Relaxed structures: amorphous Zn0.8B0.2O1.1 on GaN

The learned potential PET-MAD made the insulator by melting and quenching. DFT then relaxed each cell, the stacks only partly.

A periodic stack with two interfaces, and hydrogen caps where the channel is cut (B14Ga120H18N120O86Zn56), relaxed in r2SCAN:
414
Lattice="9.5674 5.5237 0 -9.5674 5.5237 0 0 0 50.1941" pbc="T T T"
Ga -4.774 2.767 0.013
Ga 0.054 5.533 0.011
Ga 3.205 5.536 0.053
Ga 6.378 5.506 0.06
Ga -6.366 5.557 0.055
Ga -4.735 8.308 0.068
Ga 1.659 8.314 0.071
N -1.573 4.581 0.508
N 0.02 1.844 0.585
N -4.761 4.601 0.626
N -3.139 7.345 0.64
N 0.037 7.364 0.637
N -1.587 10.091 0.567
N -3.164 1.828 0.692
N 3.207 1.889 0.666
N -7.95 4.628 0.701
N 1.617 4.616 0.706
N 4.793 4.63 0.673
N 3.236 7.354 0.673
Ga -1.596 4.599 2.539
Ga -3.186 1.841 2.609
Ga 0.002 1.844 2.561
Ga 3.187 1.851 2.598
Ga -7.971 4.609 2.614
Ga -4.778 4.604 2.577
Ga 1.596 4.604 2.616
Ga 4.783 4.608 2.615
Ga -3.175 7.36 2.573
Ga 0 7.367 2.58
Ga 3.197 7.363 2.607
Ga -1.592 10.114 2.557
N 0 0 3.237
N -4.784 2.762 3.237
N -1.595 2.762 3.237
N 1.595 2.762 3.237
N 4.784 2.762 3.237
N -6.378 5.524 3.237
N -3.189 5.524 3.237
N 0 5.524 3.237
N 3.189 5.524 3.237
N 6.378 5.524 3.237
N -1.595 8.286 3.237
N 1.595 8.286 3.237
Ga 0 0 5.194
Ga -4.784 2.762 5.194
Ga -1.595 2.762 5.194
Ga 1.595 2.762 5.194
Ga 4.784 2.762 5.194
Ga -6.378 5.524 5.194
Ga -3.189 5.524 5.194
Ga 0 5.524 5.194
Ga 3.189 5.524 5.194
Ga 6.378 5.524 5.194
Ga -1.595 8.286 5.194
Ga 1.595 8.286 5.194
N -3.189 1.841 5.834
N 0 1.841 5.834
N 3.189 1.841 5.834
N -7.973 4.603 5.834
N -4.784 4.603 5.834
N -1.595 4.603 5.834
N 1.595 4.603 5.834
N 4.784 4.603 5.834
N 7.973 4.603 5.834
N -3.189 7.365 5.834
N 0 7.365 5.834
N 3.189 7.365 5.834
Ga -3.189 1.841 7.791
Ga 0 1.841 7.791
Ga 3.189 1.841 7.791
Ga -7.973 4.603 7.791
Ga -4.784 4.603 7.791
Ga -1.595 4.603 7.791
Ga 1.595 4.603 7.791
Ga 4.784 4.603 7.791
Ga 7.973 4.603 7.791
Ga -3.189 7.365 7.791
Ga 0 7.365 7.791
Ga 3.189 7.365 7.791
N 0 0 8.432
N -4.784 2.762 8.432
N -1.595 2.762 8.432
N 1.595 2.762 8.432
N 4.784 2.762 8.432
N -6.378 5.524 8.432
N -3.189 5.524 8.432
N 0 5.524 8.432
N 3.189 5.524 8.432
N 6.378 5.524 8.432
N -1.595 8.286 8.432
N 1.595 8.286 8.432
Ga 0 0 10.389
Ga -4.784 2.762 10.389
Ga -1.595 2.762 10.389
Ga 1.595 2.762 10.389
Ga 4.784 2.762 10.389
Ga -6.378 5.524 10.389
Ga -3.189 5.524 10.389
Ga 0 5.524 10.389
Ga 3.189 5.524 10.389
Ga 6.378 5.524 10.389
Ga -1.595 8.286 10.389
Ga 1.595 8.286 10.389
N -3.189 1.841 11.029
N 0 1.841 11.029
N 3.189 1.841 11.029
N -7.973 4.603 11.029
N -4.784 4.603 11.029
N -1.595 4.603 11.029
N 1.595 4.603 11.029
N 4.784 4.603 11.029
N 7.973 4.603 11.029
N -3.189 7.365 11.029
N 0 7.365 11.029
N 3.189 7.365 11.029
H -3.189 1.841 12.049
H 0 1.841 12.049
H 3.189 1.841 12.049
H -7.973 4.603 12.049
H -1.595 4.603 12.049
H 4.784 4.603 12.049
H -3.189 7.365 12.049
H 0 7.365 12.049
H 3.189 7.365 12.049
H -3.189 1.841 16.009
H 0 1.841 16.009
H 3.189 1.841 16.009
H -7.973 4.603 16.009
H -1.595 4.603 16.009
H 4.784 4.603 16.009
H -3.189 7.365 16.009
H 0 7.365 16.009
H 3.189 7.365 16.009
N -3.189 1.841 17.029
N 0 1.841 17.029
N 3.189 1.841 17.029
N -7.973 4.603 17.029
N -4.784 4.603 17.029
N -1.595 4.603 17.029
N 1.595 4.603 17.029
N 4.784 4.603 17.029
N 7.973 4.603 17.029
N -3.189 7.365 17.029
N 0 7.365 17.029
N 3.189 7.365 17.029
Ga 0 0 17.669
Ga -4.784 2.762 17.669
Ga -1.595 2.762 17.669
Ga 1.595 2.762 17.669
Ga 4.784 2.762 17.669
Ga -6.378 5.524 17.669
Ga -3.189 5.524 17.669
Ga 0 5.524 17.669
Ga 3.189 5.524 17.669
Ga 6.378 5.524 17.669
Ga -1.595 8.286 17.669
Ga 1.595 8.286 17.669
N 0 0 19.626
N -4.784 2.762 19.626
N -1.595 2.762 19.626
N 1.595 2.762 19.626
N 4.784 2.762 19.626
N -6.378 5.524 19.626
N -3.189 5.524 19.626
N 0 5.524 19.626
N 3.189 5.524 19.626
N 6.378 5.524 19.626
N -1.595 8.286 19.626
N 1.595 8.286 19.626
Ga -3.189 1.841 20.266
Ga 0 1.841 20.266
Ga 3.189 1.841 20.266
Ga -7.973 4.603 20.266
Ga -4.784 4.603 20.266
Ga -1.595 4.603 20.266
Ga 1.595 4.603 20.266
Ga 4.784 4.603 20.266
Ga 7.973 4.603 20.266
Ga -3.189 7.365 20.266
Ga 0 7.365 20.266
Ga 3.189 7.365 20.266
N -3.189 1.841 22.223
N 0 1.841 22.223
N 3.189 1.841 22.223
N -7.973 4.603 22.223
N -4.784 4.603 22.223
N -1.595 4.603 22.223
N 1.595 4.603 22.223
N 4.784 4.603 22.223
N 7.973 4.603 22.223
N -3.189 7.365 22.223
N 0 7.365 22.223
N 3.189 7.365 22.223
Ga 0 0 22.863
Ga -4.784 2.762 22.863
Ga -1.595 2.762 22.863
Ga 1.595 2.762 22.863
Ga 4.784 2.762 22.863
Ga -6.378 5.524 22.863
Ga -3.189 5.524 22.863
Ga 0 5.524 22.863
Ga 3.189 5.524 22.863
Ga 6.378 5.524 22.863
Ga -1.595 8.286 22.863
Ga 1.595 8.286 22.863
N 0 0 24.82
N -4.784 2.762 24.82
N -1.595 2.762 24.82
N 1.595 2.762 24.82
N 4.784 2.762 24.82
N -6.378 5.524 24.82
N -3.189 5.524 24.82
N 0 5.524 24.82
N 3.189 5.524 24.82
N 6.378 5.524 24.82
N -1.595 8.286 24.82
N 1.595 8.286 24.82
Ga -0.006 1.841 25.406
Ga -1.597 4.604 25.449
Ga -3.195 1.845 25.457
Ga -4.789 4.601 25.472
Ga 1.593 4.61 25.453
Ga 4.774 4.598 25.489
Ga -6.372 7.36 25.468
Ga -3.196 7.364 25.478
Ga 0.004 7.374 25.475
Ga 3.179 7.37 25.48
Ga -1.594 10.126 25.455
Ga 1.596 10.125 25.472
N -0.033 1.845 27.324
N 3.169 1.833 27.428
N -7.999 4.619 27.429
N -4.817 4.596 27.42
N -1.611 4.591 27.391
N 1.564 4.606 27.407
N 7.972 4.602 27.418
N -3.218 7.355 27.436
N -0.012 7.392 27.429
N 3.136 7.384 27.43
N 6.354 7.372 27.411
N 4.744 4.597 27.457
Ga 1.568 2.757 27.92
Ga -0.016 0.025 27.984
Ga -1.621 2.758 27.981
Ga -3.208 5.485 28.041
Ga -0.035 5.541 28.035
Ga 6.372 5.519 28.029
Ga -1.623 8.284 28.04
Ga 4.748 2.75 28.137
Ga -6.402 5.515 28.103
Ga 3.134 5.545 28.075
Ga 1.566 8.325 28.14
Ga 4.746 8.279 28.065
O 1.228 2.603 29.808
O 6.432 5.56 29.843
O 0.02 0.533 29.859
B 0.015 1.927 29.904
O -1.165 2.655 29.863
O -3.151 5.3 29.883
O -6.441 5.404 29.945
O -0.08 5.604 29.859
O 2.984 5.646 29.921
O 4.678 8.169 29.901
O -1.731 8.292 29.918
O -4.854 8.025 29.97
O 1.374 8.538 30.001
Zn 4.876 6.321 30.551
Zn -3.248 7.182 30.564
Zn -4.89 4.362 30.748
Zn -1.414 4.474 30.831
Zn 1.596 4.472 30.777
Zn -0.194 7.475 30.785
Zn 7.499 4.485 30.995
Zn -6.286 7.1 31.02
Zn -8.251 4.88 31.082
Zn 2.476 7.368 31.19
O 2.721 3.272 31.963
O -0.418 9.663 32.053
O 0.248 4.5 32.225
O 3.957 6.31 32.306
O 0.87 6.837 32.279
Zn 4.267 4.206 32.393
O -4.625 5.463 32.367
O -7.329 6.043 32.445
O -2.683 6.82 32.44
O -2.48 4.417 32.509
O 6.154 4.555 32.454
B -3.26 5.546 32.518
O 3.44 8.574 32.56
B 0.348 5.721 32.895
B 4.183 7.512 33.019
Zn 1.645 2.262 33.216
B -0.644 9.896 33.405
Zn -6.158 4.863 33.549
Zn -3.129 8.356 33.568
O 9.521 5.52 33.925
Zn 6.231 5.867 33.936
Zn -1.216 4.044 34.017
O 5.126 7.507 33.983
O 4.548 2.891 34.123
O 0.024 2.353 34.224
O -0.17 5.731 34.152
O -1.462 9.138 34.19
B -0.646 1.144 34.389
O -1.883 1.165 34.95
B 4.267 3.905 35.003
O 5.253 4.807 35.279
O 2.934 4.052 35.429
O -5.813 4.3 35.363
Zn -4.194 3.203 35.513
O -2.426 4.021 35.553
Zn 0.184 6.71 35.761
O 0.625 8.544 36.052
Zn -1.232 9.129 36.172
Zn 2.291 9.178 36.313
B 2.498 4.961 36.408
Zn -1.3 2.631 36.54
O 1.176 5.204 36.642
O -1.469 7.102 36.848
Zn 5.923 5.663 36.873
Zn -2.483 5.479 36.959
O 3.481 5.529 37.187
O 5.607 7.555 37.242
O 7.322 4.573 37.435
O -0.2 1.409 37.546
O -4.334 6.161 37.628
O -1.512 4.033 38.013
B -5.214 7.058 38.198
Zn 3.86 7.173 38.194
O 2.878 8.81 38.249
Zn -5.392 4.67 38.295
Zn 0.22 4.851 38.442
O 4.705 2.832 38.528
Zn 1.267 1.959 38.576
Zn 8.538 5.495 38.629
O -6.456 6.517 38.585
Zn -0.882 7.83 38.556
Zn -2.76 2.718 38.733
Zn 3.526 4.391 38.836
O 1.719 3.807 39.15
O -0.172 9.396 39.319
O -3.849 4.193 39.589
O -0.7 6.186 39.573
O 4.101 6.006 39.765
O 7.326 6.759 39.882
Zn 1.514 8.856 39.984
Zn -2.347 5.306 40.276
Zn -4.25 8.196 40.352
O 0.943 1.608 40.607
Zn -6.958 6.097 40.741
Zn -4.895 3.296 40.786
Zn 5.8 6.015 40.841
O -6.661 4.255 41.026
Zn -0.894 2.05 41.093
Zn 1.881 3.254 41.092
O -3.078 6.929 41.296
O 1.271 7.34 41.335
O -1.089 4.128 41.424
Zn 2.956 6.342 41.437
O -5.872 7.554 41.434
O 5.761 4.213 41.529
Zn -0.079 5.864 41.48
O 4.488 7.456 42.03
O 2.539 4.622 42.21
Zn -4.547 6.44 42.55
Zn -2.508 8.487 42.481
Zn 4.16 3.792 42.698
O -1.554 1.788 42.894
Zn 0.398 8.193 42.92
Zn 3.487 8.961 42.931
O -0.777 6.62 43.249
Zn -1.644 3.624 43.28
O -1.084 9.432 43.294
O -4.909 4.842 43.43
O -4.333 8.075 43.758
Zn 8.099 5.794 43.899
O 1.967 8.609 43.96
B -1.43 6.164 44.394
O -1.821 4.889 44.575
Zn -5.525 5.35 45.129
B -4.667 8.201 45.142
B 1.749 9.011 45.258
O -1.737 7.087 45.411
Zn -1.171 8.945 45.36
O 4.79 3.903 45.65
O 7.957 5.239 45.668
O -7.026 4.444 45.84
O -4.919 7.002 45.811
O 0.675 8.492 45.925
Zn -2.254 6.621 47.196
Zn 8.23 5.949 47.365
Zn 4.66 4.489 47.458
Zn 0.526 7.485 47.645
Zn -7.759 4.658 47.684
Zn -4.998 6.746 47.76
O -2.018 2.136 48.315
B 1.7 4.663 48.282
O -3.387 5.621 48.257
O 0.606 5.558 48.335
O 6.138 5.784 48.302
B 6.218 7.22 48.291
O -1.287 7.914 48.259
O 1.504 3.331 48.396
O 2.989 5.234 48.351
O 5.138 7.991 48.415
O 0.138 10.929 48.354
O 5.055 2.923 48.471
O -6.441 5.789 48.455
O 1.923 8.422 48.486
Ga -1.592 2.705 50.131
Ga -3.196 5.528 50.085
Ga -1.56 8.23 50.07
Ga 1.624 2.781 50.172
Ga -9.524 5.501 50.171

A periodic stack with two interfaces, and hydrogen caps where the channel is cut (B14Ga120H18N120O86Zn56), relaxed in r2SCAN:
414
Lattice="9.5674 5.5237 0 -9.5674 5.5237 0 0 0 47.7622" pbc="T T T"
Ga 4.75 2.754 0.034
Ga 6.4 5.528 0.004
Ga -4.785 2.795 0.089
Ga 1.653 2.754 0.065
Ga -6.324 5.495 0.137
Ga 1.598 8.279 0.051
N -3.182 7.358 0.542
N -3.175 1.853 0.618
N 0.031 1.862 0.641
N -7.974 4.61 0.649
N -1.623 4.596 0.622
N 1.612 4.611 0.611
N 0.001 7.353 0.638
N -1.563 10.139 0.617
N -4.738 4.602 0.737
N 4.815 4.597 0.656
N -6.361 7.332 0.715
N 3.199 7.373 0.665
Ga -3.185 7.359 2.542
Ga -3.183 1.844 2.58
Ga 0 1.844 2.589
Ga -4.769 4.605 2.636
Ga -1.606 4.602 2.567
Ga 1.595 4.61 2.576
Ga 4.789 4.605 2.592
Ga -6.375 7.363 2.634
Ga -0.004 7.363 2.58
Ga 3.19 7.365 2.603
Ga -1.59 10.126 2.572
Ga 1.589 10.128 2.6
N 0 0 3.237
N -4.784 2.762 3.237
N -1.595 2.762 3.237
N 1.595 2.762 3.237
N 4.784 2.762 3.237
N -6.378 5.524 3.237
N -3.189 5.524 3.237
N 0 5.524 3.237
N 3.189 5.524 3.237
N 6.378 5.524 3.237
N -1.595 8.286 3.237
N 1.595 8.286 3.237
Ga 0 0 5.194
Ga -4.784 2.762 5.194
Ga -1.595 2.762 5.194
Ga 1.595 2.762 5.194
Ga 4.784 2.762 5.194
Ga -6.378 5.524 5.194
Ga -3.189 5.524 5.194
Ga 0 5.524 5.194
Ga 3.189 5.524 5.194
Ga 6.378 5.524 5.194
Ga -1.595 8.286 5.194
Ga 1.595 8.286 5.194
N -3.189 1.841 5.835
N 0 1.841 5.835
N 3.189 1.841 5.835
N -7.973 4.603 5.835
N -4.784 4.603 5.835
N -1.595 4.603 5.835
N 1.595 4.603 5.835
N 4.784 4.603 5.835
N 7.973 4.603 5.835
N -3.189 7.365 5.835
N 0 7.365 5.835
N 3.189 7.365 5.835
Ga -3.189 1.841 7.792
Ga 0 1.841 7.792
Ga 3.189 1.841 7.792
Ga -7.973 4.603 7.792
Ga -4.784 4.603 7.792
Ga -1.595 4.603 7.792
Ga 1.595 4.603 7.792
Ga 4.784 4.603 7.792
Ga 7.973 4.603 7.792
Ga -3.189 7.365 7.792
Ga 0 7.365 7.792
Ga 3.189 7.365 7.792
N 0 0 8.432
N -4.784 2.762 8.432
N -1.595 2.762 8.432
N 1.595 2.762 8.432
N 4.784 2.762 8.432
N -6.378 5.524 8.432
N -3.189 5.524 8.432
N 0 5.524 8.432
N 3.189 5.524 8.432
N 6.378 5.524 8.432
N -1.595 8.286 8.432
N 1.595 8.286 8.432
Ga 0 0 10.389
Ga -4.784 2.762 10.389
Ga -1.595 2.762 10.389
Ga 1.595 2.762 10.389
Ga 4.784 2.762 10.389
Ga -6.378 5.524 10.389
Ga -3.189 5.524 10.389
Ga 0 5.524 10.389
Ga 3.189 5.524 10.389
Ga 6.378 5.524 10.389
Ga -1.595 8.286 10.389
Ga 1.595 8.286 10.389
N -3.189 1.841 11.029
N 0 1.841 11.029
N 3.189 1.841 11.029
N -7.973 4.603 11.029
N -4.784 4.603 11.029
N -1.595 4.603 11.029
N 1.595 4.603 11.029
N 4.784 4.603 11.029
N 7.973 4.603 11.029
N -3.189 7.365 11.029
N 0 7.365 11.029
N 3.189 7.365 11.029
H -3.189 1.841 12.049
H 0 1.841 12.049
H 3.189 1.841 12.049
H -7.973 4.603 12.049
H -1.595 4.603 12.049
H 4.784 4.603 12.049
H -3.189 7.365 12.049
H 0 7.365 12.049
H 3.189 7.365 12.049
H -3.189 1.841 16.009
H 0 1.841 16.009
H 3.189 1.841 16.009
H -7.973 4.603 16.009
H -1.595 4.603 16.009
H 4.784 4.603 16.009
H -3.189 7.365 16.009
H 0 7.365 16.009
H 3.189 7.365 16.009
N -3.189 1.841 17.029
N 0 1.841 17.029
N 3.189 1.841 17.029
N -7.973 4.603 17.029
N -4.784 4.603 17.029
N -1.595 4.603 17.029
N 1.595 4.603 17.029
N 4.784 4.603 17.029
N 7.973 4.603 17.029
N -3.189 7.365 17.029
N 0 7.365 17.029
N 3.189 7.365 17.029
Ga 0 0 17.669
Ga -4.784 2.762 17.669
Ga -1.595 2.762 17.669
Ga 1.595 2.762 17.669
Ga 4.784 2.762 17.669
Ga -6.378 5.524 17.669
Ga -3.189 5.524 17.669
Ga 0 5.524 17.669
Ga 3.189 5.524 17.669
Ga 6.378 5.524 17.669
Ga -1.595 8.286 17.669
Ga 1.595 8.286 17.669
N 0 0 19.626
N -4.784 2.762 19.626
N -1.595 2.762 19.626
N 1.595 2.762 19.626
N 4.784 2.762 19.626
N -6.378 5.524 19.626
N -3.189 5.524 19.626
N 0 5.524 19.626
N 3.189 5.524 19.626
N 6.378 5.524 19.626
N -1.595 8.286 19.626
N 1.595 8.286 19.626
Ga -3.189 1.841 20.266
Ga 0 1.841 20.266
Ga 3.189 1.841 20.266
Ga -7.973 4.603 20.266
Ga -4.784 4.603 20.266
Ga -1.595 4.603 20.266
Ga 1.595 4.603 20.266
Ga 4.784 4.603 20.266
Ga 7.973 4.603 20.266
Ga -3.189 7.365 20.266
Ga 0 7.365 20.266
Ga 3.189 7.365 20.266
N -3.189 1.841 22.223
N 0 1.841 22.223
N 3.189 1.841 22.223
N -7.973 4.603 22.223
N -4.784 4.603 22.223
N -1.595 4.603 22.223
N 1.595 4.603 22.223
N 4.784 4.603 22.223
N 7.973 4.603 22.223
N -3.189 7.365 22.223
N 0 7.365 22.223
N 3.189 7.365 22.223
Ga 0 0 22.863
Ga -4.784 2.762 22.863
Ga -1.595 2.762 22.863
Ga 1.595 2.762 22.863
Ga 4.784 2.762 22.863
Ga -6.378 5.524 22.863
Ga -3.189 5.524 22.863
Ga 0 5.524 22.863
Ga 3.189 5.524 22.863
Ga 6.378 5.524 22.863
Ga -1.595 8.286 22.863
Ga 1.595 8.286 22.863
N 0 0 24.82
N -4.784 2.762 24.82
N -1.595 2.762 24.82
N 1.595 2.762 24.82
N 4.784 2.762 24.82
N -6.378 5.524 24.82
N -3.189 5.524 24.82
N 0 5.524 24.82
N 3.189 5.524 24.82
N 6.378 5.524 24.82
N -1.595 8.286 24.82
N 1.595 8.286 24.82
Ga -1.592 4.599 25.436
Ga 7.984 4.609 25.437
Ga 0.001 1.843 25.469
Ga 3.182 1.838 25.476
Ga -7.975 4.606 25.469
Ga -4.791 4.6 25.469
Ga 1.597 4.603 25.47
Ga 4.778 4.595 25.458
Ga -3.195 7.37 25.453
Ga -0.001 7.37 25.465
Ga 3.188 7.367 25.478
Ga 6.368 7.368 25.474
N 3.148 1.83 27.424
N -0.011 1.854 27.417
N -4.8 4.6 27.416
N -1.591 4.585 27.363
N 1.591 4.624 27.428
N 4.775 4.575 27.406
N 8.004 4.628 27.373
N 6.329 7.349 27.443
N -3.203 7.381 27.398
N -0.03 7.387 27.437
N 3.163 7.369 27.433
N 1.576 10.133 27.417
Ga -1.626 2.756 28.032
Ga -3.177 5.512 27.969
Ga -0.033 5.524 28.009
Ga 6.382 5.486 27.964
Ga -1.63 8.328 27.991
Ga 0.008 0.031 28.074
Ga 1.573 2.783 28.072
Ga -6.398 5.508 28.081
Ga 3.21 5.518 28.062
Ga -4.82 8.258 28.075
Ga 1.58 8.311 28.056
Ga 4.741 8.3 28.121
O 6.531 5.176 29.813
O -3.081 5.509 29.784
O -1.658 2.74 29.862
O 1.508 2.865 29.945
O -6.452 5.436 29.934
O 3.283 5.512 29.92
O -0.075 5.594 29.885
O -4.896 8.118 29.903
O 1.531 8.327 29.946
O -1.758 8.561 29.908
O 0.042 0.082 29.961
O 4.631 8.292 29.973
B 6.837 3.965 30.499
Zn 1.612 6.437 30.48
Zn -4.728 6.324 30.632
Zn -0.117 3.682 30.705
Zn -1.712 6.465 30.7
Zn 1.662 1.025 30.804
Zn 0.125 9.338 30.811
Zn -1.679 0.997 30.891
Zn 3.291 3.468 30.947
Zn 4.83 6.452 30.895
Zn -3.257 3.579 31.066
Zn 3.232 9.179 31.094
O 6.452 3.846 31.738
O 6.361 7.257 31.886
O -4.345 5.006 32.002
O 2.811 1.7 32.231
O -0.992 3.864 32.38
O 1.432 6.359 32.39
O -0.615 0.769 32.559
O 2.803 4.417 32.572
B 2.683 5.791 32.603
O -1.793 6.601 32.59
O 3.77 6.614 32.614
O -0.311 9.449 32.679
O -7.029 4.064 32.847
Zn -2.031 8.448 33.034
Zn -0.235 5.533 33.102
Zn -5.97 5.656 33.089
B -0.161 10.715 33.197
Zn -1.136 2.371 33.596
Zn -3.148 5.385 33.55
Zn 5.451 7.044 33.627
Zn 2.519 2.94 33.796
O -3.975 3.32 34.333
O -9.072 5.297 34.432
O 0.746 2.208 34.499
Zn 1.696 8.9 34.47
O -4.796 6.116 34.596
O -3.053 8.826 34.563
O 0.617 5.227 34.773
O 5.608 5.516 34.807
B 0.935 0.965 35.068
B 6.545 4.556 35.128
O 0.377 7.61 35.138
O -2.146 4.72 35.163
B 1.046 6.401 35.337
O -2.025 2.342 35.403
O 3.52 3.302 35.449
B -2.973 3.466 35.385
Zn -5.253 4.47 35.451
Zn -4.356 7.743 35.586
Zn -0.411 3.873 35.749
Zn 3.837 5.218 35.903
O 7.473 4.761 36.122
O 2.175 6.349 36.117
O -7.946 6.358 36.215
O 2.857 9.131 36.273
Zn -1.205 8.525 36.609
O -3.699 3.775 36.66
Zn 2.158 2.668 36.791
Zn 6.795 6.459 36.893
O -2.881 7.359 36.893
Zn -2.663 5.44 37.116
O 0.43 3.45 37.345
O 4.756 6.29 37.267
Zn -7.811 4.813 37.487
Zn 4.394 8.188 37.47
Zn 1.609 7.363 37.743
O 0.382 8.883 37.805
O 3.063 3.521 38.287
O -2.223 1.586 38.57
Zn -0.971 2.951 38.659
O -1.681 4.932 38.696
Zn 3.983 5.269 38.776
O -7.013 5.789 38.923
Zn -3.148 7.709 38.885
Zn 1.345 4.201 39.015
O 2.077 6.03 39.041
O 5.652 3.975 39.063
O -5.069 3.074 39.322
O -1.32 7.233 39.337
Zn -5.926 7.559 39.265
B -1.185 5.878 39.59
O -4.392 6.519 39.752
Zn 6.001 7.565 39.836
Zn -0.196 8.964 39.767
Zn -5.528 4.813 39.867
O 0.42 2.864 40.094
B 6.012 4.663 40.172
Zn 1.385 1.129 40.337
O 5.183 5.777 40.495
O -0.466 5.436 40.675
O 0.147 10.799 40.742
Zn 1.263 6.418 40.808
O 7.09 4.309 40.914
O 0.998 8.222 41.057
O 2.967 2.105 41.158
O -2.175 2.174 41.463
Zn -0.581 3.679 41.59
Zn 8.118 5.838 41.647
O -5.578 4.982 41.843
Zn -4.867 6.909 41.767
O 2.184 5.154 42.105
Zn 0.728 9.614 42.288
Zn 2.255 3.203 42.549
Zn 4.791 6.1 42.457
B -2.709 2.767 42.632
O -3.281 7.109 42.795
Zn -2.718 8.919 42.751
O -2.227 4.013 42.944
B -6.007 4.679 43.077
B 2.07 6.132 43.081
O -1.049 10.061 43.215
O 5.382 4.526 43.316
O 3.185 6.902 43.322
O 0.36 3.063 43.355
O -7.325 4.506 43.437
O 5.993 7.538 43.364
O 0.862 6.309 43.716
Zn -3.193 5.522 43.776
O 3.154 2.329 44.002
O -5.006 4.598 44.064
Zn 0.01 4.597 44.399
Zn 0.187 1.946 44.984
Zn 4.828 4.615 45.073
Zn 8.056 4.7 45.062
Zn -3.162 2 45.235
Zn 0.057 7.354 45.17
Zn 3.244 7.447 45.161
B 3.102 2.558 45.299
Zn -7.825 4.672 45.266
B -4.919 4.583 45.52
O 0.167 0.123 45.852
O -1.456 2.627 45.88
O -3.656 5.233 45.853
O 6.48 5.596 45.902
O 1.649 8.312 45.944
O -1.371 8.445 45.86
O 1.855 2.56 45.98
O 4.272 2.902 46.008
O -4.819 3.055 45.956
O -0.312 5.581 45.954
O 3.469 5.699 45.953
O -6.116 5.188 46.089
Ga 0.025 0.035 47.748
Ga -1.558 2.771 47.716
Ga -3.207 5.495 47.656
Ga -0.024 5.501 47.746
Ga 3.227 5.53 47.744
Ga -1.567 8.294 47.681
